Relaxed structures: amorphous Al29Hf28Y22Zr21 oxide

A learned potential made each cell by melting and quenching, and DFT then relaxed it at 0 K.

A cell of the glass, with its volume free (Al10Hf10O63Y8Zr8), relaxed in r2SCAN+rVV10:
99
Lattice="10.5433 0 0 0 10.5433 0 0 0 10.5433" pbc="T T T"
Hf 1.806 2.725 0.102
O 3.792 4.293 0.09
Al 6.521 1.402 0.307
O 1.838 0.72 0.516
O 3.255 9.253 0.595
O 10.199 2.091 0.719
O 5.394 10.498 0.674
O 8.637 7.336 0.786
O 0.898 4.599 0.924
O 9.886 9.717 0.869
Zr 9.401 4.031 0.951
O 4.689 7.345 0.955
O 1.247 7.859 1.14
Zr 6.747 6.523 1.198
O 5.39 2.343 1.542
Zr 3.666 0.672 1.662
O 7.763 1.136 1.65
O 2.768 2.497 1.891
O 8.268 5.113 2.214
O 2.632 5.954 2.181
Zr 9.571 0.594 2.345
Hf 3.021 7.965 2.332
Y 4.109 4.18 2.407
Y 9.995 7.758 2.415
Al 1.151 5.001 2.734
O 5.765 5.661 2.841
O 10.231 3.696 2.99
O 2.907 9.914 3.061
Y 6.566 1.894 3.332
O 0.554 1.252 3.361
O 7.38 7.987 3.432
O 9.758 9.494 3.624
O 4.741 0.728 3.781
O 10.399 5.964 3.791
O 4.515 8.045 3.846
O 2.233 4.219 3.889
O 1.454 7.958 3.866
Al 8.937 4.648 3.983
O 8.266 0.752 4.223
O 5.038 3.229 4.539
O 7.78 3.288 4.486
Hf 6.003 6.831 4.485
Zr 1.004 2.822 4.612
Al 4.457 9.654 4.603
Y 1.316 10.128 4.67
Hf 7.922 9.341 4.893
O 2.501 1.516 5.027
Al 4.185 1.811 5.116
O 7.765 5.617 5.069
O 6.045 9.861 5.414
Hf 0.621 7.073 5.489
O 9.909 3.649 5.608
O 9.225 7.978 5.744
O 4.937 5.58 5.762
Hf 8.78 1.881 5.919
O 3.244 9.528 5.881
Hf 6.368 4.064 5.988
O 0.204 1.223 6.093
O 2.367 6.701 6.311
O 6.779 7.537 6.354
O 6.836 2.161 6.516
O 1.861 3.624 6.545
Al 8.364 6.575 6.614
O 0.781 8.85 6.592
O 8.477 10.372 6.727
O 4.35 1.411 6.79
O 10.075 5.906 6.838
Hf 3.257 5.076 7.096
Al 9.693 9.139 7.325
Y 2.217 1.384 7.427
O 7.449 5.162 7.557
Zr 2.88 8.446 7.642
Y 6.015 0.407 7.665
Zr 0.105 4.154 7.732
O 4.915 4.099 7.817
O 8.854 2.783 7.928
O 8.65 7.896 8.246
O 3.851 6.581 8.417
Y 5.998 6.894 8.37
O 4.813 9.011 8.595
O 2.296 10.13 8.59
O 1.787 4.856 8.671
O 0.617 2.304 8.87
O 10.093 9.991 8.929
Al 7.832 4.251 9.079
O 1.581 7.783 9.103
O 3.135 2.259 9.246
O 5.799 2.007 9.332
Zr 9.346 1.486 9.446
Al 4.57 3.244 9.364
O 9.527 4.739 9.518
O 7.646 0.217 9.644
Hf 8.491 8.867 10.002
O 6.749 5.369 10.094
O 6.59 8.168 10.206
Y 2.453 6.126 10.318
Hf 1.304 9.452 10.263
O 7.946 2.928 10.351
Al 4.929 8.931 10.465

A cell of the glass, with its volume free (Al10Hf10O61Y8Zr7), relaxed in r2SCAN+rVV10:
96
Lattice="10.4386 0 0 0 10.4386 0 0 0 10.4386" pbc="T T T"
O 1.508 1.495 0.274
Hf 7.306 1.338 0.384
Zr 3.475 1.853 0.414
Zr 1.96 7.891 0.54
O 4.138 10.32 0.483
Hf 8.127 5.093 0.571
O 3.404 5.997 0.72
O 7.787 7.016 1.002
O 1.006 9.63 0.963
O 9.277 0.64 1.057
O 5.581 8.065 1.059
O 7.949 3.068 1.327
O 2.025 3.651 1.35
O 9.938 4.907 1.536
Y 0.006 2.706 1.633
O 0.174 7.534 1.712
O 4.597 2.945 1.83
Al 4.498 9.375 1.991
O 6.448 0.703 2.107
Hf 3.468 4.629 2.292
O 3.058 8.275 2.296
Zr 9.919 9.444 2.386
O 7.137 5.137 2.496
Al 0.188 6.068 2.636
O 3.625 0.469 2.773
Hf 6.573 7.045 2.843
Al 7.679 3.604 3.097
O 1.911 5.856 3.104
O 8.073 8.541 3.053
O 4.602 6.195 3.316
O 0.69 1.209 3.419
O 5.564 8.958 3.479
Al 7.066 10.115 3.453
Hf 4.799 1.946 3.641
O 9.261 3.087 3.653
O 8.712 0.249 3.796
Al 3.087 7.134 3.837
O 0.512 9.014 4.023
O 3.675 3.602 4.115
Hf 2.153 10.315 4.133
O 9.92 6.102 4.217
O 6.429 3.193 4.302
Al 9.652 1.557 4.431
O 6.16 0.617 4.718
O 6.979 6.615 4.762
O 3.158 8.655 4.833
O 3.705 1.024 5.217
Y 9.153 7.89 5.185
Y 4.915 5.075 5.374
O 2.938 6.045 5.426
Y 0.902 5.155 5.606
Zr 5.044 9.458 5.674
O 1.503 0.376 5.975
O 9.085 1.739 6.099
O 4.973 7.421 6.235
O 7.08 8.859 6.162
Y 6.837 2.071 6.266
Al 6.676 7.077 6.523
O 0.776 7.077 6.643
O 4.756 3.009 6.842
O 9.659 4.462 6.925
Zr 2.829 1.826 7.014
O 8.385 6.833 7.02
O 9.504 9.358 6.964
O 6.403 5.3 7.107
O 1.681 3.458 7.169
Y 2.939 7.424 7.223
O 3.735 9.515 7.231
Al 0.621 10.066 7.246
O 6.057 0.306 7.468
Al 8.131 5.097 7.607
Hf 9.683 2.674 7.905
O 7.606 3.316 8.02
Hf 7.764 9.689 8.021
O 0.693 1.181 8.112
O 4.023 5.678 8.35
Y 10.013 7.31 8.489
Zr 5.384 3.822 8.672
O 1.01 9.168 8.748
O 3.453 1.097 8.77
O 6.277 7.918 8.8
O 8.651 0.967 8.908
Zr 4.694 9.943 9.002
O 8.739 5.6 9.21
O 3.532 8.196 9.499
O 3.597 3.452 9.581
Y 1.706 4.435 9.629
O 1.251 6.526 9.631
O 8.77 8.768 9.615
O 5.775 2.137 9.846
O 10.215 3.223 9.759
Hf 0.154 0.279 9.91
Hf 4.833 6.646 9.897
O 6.669 10.009 9.982
O 6.148 5.09 10.129
Al 7.166 8.311 10.409

A cell of the glass, with its volume free (Al11Hf10O63Y7Zr8), relaxed in r2SCAN+rVV10:
99
Lattice="10.6097 0 0 0 10.6097 0 0 0 10.6097" pbc="T T T"
O 3.268 3.121 0.232
O 6.621 6.65 0.173
O 7.064 0.705 0.288
O 3.548 7.714 0.588
Al 7.363 2.456 0.695
O 2.679 10.306 0.691
Al 9.863 7.624 0.848
Hf 2.162 1.604 0.93
O 0.613 4.011 0.953
Y 2.824 5.503 0.952
Hf 5.558 8.235 0.995
O 7.391 9.036 1.21
O 5.437 4.698 1.496
O 0.823 6.803 1.557
O 10.439 9.303 1.616
O 8.153 3.841 1.671
Zr 1.948 8.641 1.743
O 9.123 1.226 1.82
Hf 9.96 3.177 2.219
O 9.018 6.932 2.264
Hf 6.916 10.499 2.392
O 6.521 1.96 2.45
O 3.54 1.634 2.57
O 0.903 1.695 2.609
O 5.672 7.069 2.644
Y 7.299 5.711 2.699
O 5.205 9.543 2.692
Zr 4.686 3.373 2.814
O 3.006 4.419 2.925
Al 10.5 6.409 3.033
O 2.786 7.316 3.025
Zr 10.17 0.028 3.134
O 1.734 9.948 3.441
O 10.336 4.744 3.615
O 8.303 10.277 3.83
Al 7.351 2.514 3.974
O 6.454 4.008 4.042
O 9.116 2.476 4.14
Zr 4.439 7.654 4.1
Hf 2.433 1.348 4.233
O 0.089 7.697 4.222
O 4.075 2.723 4.842
O 4.616 5.825 4.896
O 7.952 6.328 4.859
Al 1.136 8.973 4.985
O 1.367 2.769 5.086
Y 2.789 4.659 5.213
O 0.138 10.569 5.156
O 6.768 1.469 5.26
O 2.8 8.518 5.335
Hf 10.149 3.671 5.571
Zr 9.313 7.394 5.837
O 5.242 8.331 5.823
O 3.246 0.628 5.996
Y 6.444 5.151 6.043
Y 8.673 0.425 6.236
O 8.049 8.871 6.234
O 0.788 5.096 6.31
Zr 5.136 1.704 6.417
O 8.373 4.134 6.448
O 0.518 8.377 6.556
O 9.944 2.165 6.947
Zr 3.651 9.383 6.869
Al 6.481 8.588 7.053
O 5.587 10.26 7.142
O 5.337 3.537 7.219
O 3.191 5.505 7.296
O 6.159 6.794 7.668
O 9.389 7 7.796
Y 1.158 1.307 7.976
O 7.461 1.427 7.989
O 2.389 3.161 8.049
Al 1.563 4.801 7.963
Al 4.392 6.419 8.196
O 10.033 10.397 8.231
O 2.253 9.977 8.328
Hf 8.521 3.257 8.371
O 3.776 8.02 8.435
O 4.556 1.386 8.541
Zr 0.239 8.591 8.527
O 10.415 4.098 8.62
O 7.077 8.951 8.738
Hf 4.194 3.293 9.022
O 7.504 4.928 9.08
Hf 6.144 0.183 9.153
Hf 7.955 7.018 9.232
O 4.596 5.304 9.576
O 1.64 5.57 9.583
Al 3.103 9.076 9.839
O 9.303 8.538 10.004
O 0.773 1.297 10.144
Al 0.076 4.932 10.147
O 8.811 2.468 10.184
O 6.068 3.111 10.204
O 1.374 8.438 10.164
O 4.852 9.649 10.17
Y 9.381 0.237 10.402
Al 6.157 4.919 10.413
O 9.483 6.16 10.414

A cell of the glass, with its volume free (Al10Hf10O61Y8Zr7), relaxed in r2SCAN+rVV10:
96
Lattice="10.6531 0 0 0 10.6531 0 0 0 10.6531" pbc="T T T"
O 8.212 2.182 0.07
O 4.836 3.135 0.066
O 2.821 4.876 0.319
Hf 1.707 6.673 0.331
O 4.571 0.134 0.434
Al 0.962 0.674 0.476
Al 3.854 1.745 0.508
Zr 10.025 3.24 0.464
Al 6.11 7.388 0.461
O 7.819 7.307 0.938
Zr 8.816 9.141 1.152
O 2.244 8.22 1.405
O 10.411 10.383 1.458
Zr 4.335 4.514 1.746
O 0.6 5.405 1.745
Hf 9.239 6.021 1.743
O 0.575 2.19 1.765
O 5.305 8.2 1.786
O 2.215 0.304 1.884
O 6.323 4.801 1.882
O 8.855 3.837 2.054
Hf 3.796 9.468 2.096
O 3.61 2.472 2.151
O 10.106 7.894 2.193
O 7.853 10.105 2.517
Al 1.987 1.945 3.019
O 3.126 5.557 3.043
Zr 0.862 9.323 2.967
Y 8.982 1.403 3.051
O 6.849 2.156 3.103
Al 1.386 5.039 3.376
O 8.243 5.988 3.413
O 5.014 10.446 3.427
Hf 7.309 4.129 3.587
Hf 5.016 1.78 3.846
O 2.741 9.157 3.82
O 5.058 3.914 3.874
Y 6.539 8.84 3.937
O 10.637 0.242 4.047
O 1.593 3.416 3.975
O 3.002 1.409 4.463
O 8.981 3.237 4.453
O 0.365 5.925 4.5
O 5.115 7.4 4.586
O 0.354 8.518 4.782
Zr 4.523 5.644 4.954
O 8.348 8.35 5.032
O 8.379 0.716 5.247
O 6.87 5.198 5.399
Y 8.955 6.297 5.47
Hf 9.632 9.811 5.599
O 5.303 1.341 5.737
O 2.681 5.587 5.783
Hf 1.427 7.165 5.803
Y 3.713 10.269 5.791
Y 2.663 3.121 6.166
O 6.017 9.566 6.167
Zr 9.381 2.734 6.338
O 7.236 2.728 6.583
O 4.749 4.396 6.66
O 2.694 8.447 6.706
Hf 7.006 0.722 6.806
Al 6.501 4.236 6.852
O 9.19 4.578 6.945
O 0.673 2.609 7.008
O 0.348 10.243 7.072
O 2.868 1.133 7.239
O 0.051 7.106 7.192
O 8.368 9.578 7.339
O 4.97 7.028 7.68
Zr 6.747 8.312 7.723
O 8.901 1.4 7.827
O 8.069 6.921 7.786
Hf 1.191 0.993 8.206
Al 3.598 8.123 8.153
O 2.966 4.037 8.348
O 4.376 9.647 8.391
O 6.399 4.6 8.569
Hf 4.467 5.339 8.708
Y 9.742 5.66 8.691
Y 10.314 8.906 8.692
O 6.659 0.592 8.899
O 2.881 6.971 9.286
Al 8.537 0.965 9.478
Al 5.431 10.205 9.649
O 0.534 4.251 9.735
O 1.235 10.161 9.675
Al 2.177 3.693 9.822
O 6.28 8.614 9.81
O 10.465 1.554 9.91
O 8.845 9.941 9.971
O 10.646 7.214 10.133
O 2.334 1.951 10.237
Y 6.887 3.917 10.586
O 8.841 5.012 10.551
O 5.264 5.934 10.569

A cell of the glass, with its volume free (Al10Hf10O63Y8Zr8), relaxed in r2SCAN+rVV10:
99
Lattice="10.6245 0 0 0 10.6245 0 0 0 10.6245" pbc="T T T"
O 9.703 0.663 0.059
Y 1.115 7.657 0.302
O 4.75 9.565 0.348
O 1.604 10.009 0.27
O 8.881 6.074 0.486
O 4.369 3.226 0.554
O 7.227 8.051 0.565
O 1.384 2.723 0.742
Al 10.245 4.977 0.773
Zr 5.038 1.121 1.007
Y 8.359 2.42 0.98
O 6.735 4.492 1.118
Hf 8.475 9.526 1.437
O 7.057 0.335 1.816
Hf 7.323 6.365 1.756
O 0.329 6.222 1.913
O 2.804 4.692 1.994
O 9.942 3.848 2.214
O 2.082 8.071 2.223
Zr 4.935 4.23 2.313
O 5.874 2.399 2.435
Y 1.904 10.189 2.442
O 5.415 6.285 2.457
O 10.103 9.907 2.566
O 3.834 0.699 2.71
Zr 1.332 3.336 2.764
O 8.227 7.996 2.845
O 0.853 1.386 2.985
O 8.41 2.195 3.29
Al 6.836 1.289 3.484
O 8.077 5.612 3.497
Hf 1.408 6.65 3.473
Zr 9.787 0.727 3.944
O 2.751 3.009 4.153
O 7.77 10.494 4.168
O 5.393 4.339 4.329
O 0.718 4.819 4.29
Al 8.809 7.081 4.345
Zr 9.193 4.086 4.362
O 3.235 7.013 4.538
Y 5.404 6.54 4.615
O 10.575 7.524 4.578
O 2.32 10.042 4.654
Zr 3.613 1.306 4.756
O 5.685 1.636 4.868
O 10.428 2.572 4.996
O 5.111 8.895 5.146
Al 3.301 8.666 5.185
Al 6.96 9.381 5.217
O 7.438 7.677 5.399
O 10.11 0.153 5.833
O 7.975 3.035 5.762
O 9.046 5.803 5.823
Hf 5.92 3.381 6.092
Y 1.727 3.695 6.178
O 1.963 1.492 6.411
O 3.919 2.976 6.418
O 3.989 0.152 6.474
O 5.742 5.503 6.625
O 2.358 8.396 6.665
O 6.897 10.163 6.726
Hf 9.52 1.956 6.825
Y 0.213 6.968 6.817
Hf 1.318 10.211 6.818
Al 5.263 9.73 7.031
O 1.862 5.665 7.083
Zr 7.433 6.427 7.376
O 10.369 3.619 7.483
O 5.25 8.114 7.786
O 10.591 8.937 7.797
Hf 3.668 1.559 7.996
O 5.664 2.405 8.009
Y 3.506 6.742 8.002
O 7.658 4.415 8.073
O 0.076 0.851 8.236
O 8.247 1.238 8.158
O 7.978 8.299 8.435
O 9.436 6.236 8.515
O 2.386 10.555 8.529
Al 9.345 4.444 8.642
O 5.192 10.576 8.652
Al 6.647 1.061 8.846
O 2.235 2.8 8.856
Hf 9.222 10.067 8.911
O 4.007 5.105 9.333
O 6.688 6.47 9.379
Y 5.999 4.21 9.627
O 2.914 8.033 9.641
Hf 6.059 8.704 9.643
Al 8.534 7.225 9.826
O 7.377 10.23 9.887
Zr 1.13 1.219 10.002
Al 3.211 9.794 9.994
O 9.5 3.732 10.228
O 3.453 1.031 10.3
O 6.57 2.042 10.345
O 1.063 5.417 10.295
Hf 2.625 4.128 10.415
O 9.637 8.595 10.465

A cell of the glass, with its volume free (Al11Hf10O64Y9Zr7), relaxed in r2SCAN+rVV10:
101
Lattice="10.8912 0 0 0 10.8912 0 0 0 10.8912" pbc="T T T"
Al 6.154 9.034 0.202
O 5.97 1.442 0.348
O 10.004 1.796 0.334
Hf 2.854 4.708 0.319
O 5.282 7.409 0.344
Hf 7.985 1.197 0.461
O 1.875 0.988 0.599
O 1.017 5.622 0.636
Zr 4.049 0.868 0.831
O 6.807 4.688 0.897
O 2.369 8.261 0.932
O 10.559 9.952 0.987
O 4.808 9.892 1.117
O 7.673 9.934 1.079
Al 0.232 0.742 1.207
Hf 0.464 8.008 1.508
O 3.583 5.701 1.98
Al 0.478 4.879 2.08
O 9.632 4.664 2.24
O 7.957 2.104 2.269
Y 4.281 7.953 2.259
O 9.341 7.826 2.507
Hf 7.585 4.092 2.553
O 4.102 1.612 2.665
Al 8.013 9.004 2.65
O 1.654 3.797 2.791
O 10.873 1.218 2.923
O 0.508 6.389 3.013
O 6.504 8.134 2.973
Al 9.51 6.231 3.284
O 7.815 5.894 3.454
O 0.895 8.728 3.571
O 5.786 4.309 3.728
Zr 1.371 2.225 4.036
Y 3.581 4.865 3.959
O 8.512 10.052 3.966
Y 8.889 1.266 4.086
O 4.32 9.587 4.098
O 2.286 0.445 4.225
Zr 4.433 0.668 4.346
O 8.322 3.386 4.561
O 4.455 6.978 4.585
Zr 6.55 6.818 4.66
Al 1.386 9.953 4.675
O 6.293 1.434 4.768
O 3.176 2.854 4.941
O 9.996 5.946 5.012
Hf 0.814 7.082 5.007
Hf 6.473 3.316 5.35
O 0.048 2.509 5.524
Al 4.017 8.509 5.466
O 2.131 5.726 5.598
O 2.273 8.745 5.723
O 7.315 8.089 5.913
O 0.278 10.57 5.916
O 7.017 5.362 6.068
Y 8.995 9.473 6.101
O 8.953 0.81 6.398
O 4.055 0.929 6.439
Y 9.425 4.22 6.368
O 10.741 8.049 6.486
Al 3.701 2.652 6.625
O 4.891 3.975 6.614
Al 10.661 1.299 6.89
O 4.895 8.88 6.89
O 7.437 3.31 7.203
O 6.831 10.534 7.456
Al 6.213 4.817 7.63
Hf 1.243 9.436 7.624
O 2.616 3.056 7.874
O 10.846 5.023 7.905
Y 2.111 5.244 7.867
O 1.026 0.746 8.042
O 9.809 2.454 8.041
Zr 6.69 8.435 7.995
Hf 7.784 1.411 8.102
Hf 4.777 10.788 8.081
O 8.688 8.518 8.159
O 6.09 6.527 8.278
O 1.644 7.415 8.377
O 2.995 9.689 8.427
O 5.767 1.714 8.519
Y 10.279 7.014 8.635
O 10.797 9.431 9.026
O 5.881 4.37 9.31
Zr 2.021 1.802 9.444
O 8.631 5.532 9.523
O 5.439 9.372 9.462
O 8.4 0.125 9.614
O 3.735 0.793 9.636
O 3.334 5.774 9.678
Y 9.894 3.693 9.847
Y 3.374 8.013 9.835
O 7.777 2.624 9.938
Al 5.707 2.767 10.014
O 1.321 3.549 10.14
O 7.485 8.078 10.25
Zr 6.8 5.998 10.285
Hf 9.236 9.291 10.29
O 4 3.035 10.849
O 10.247 7.583 10.786
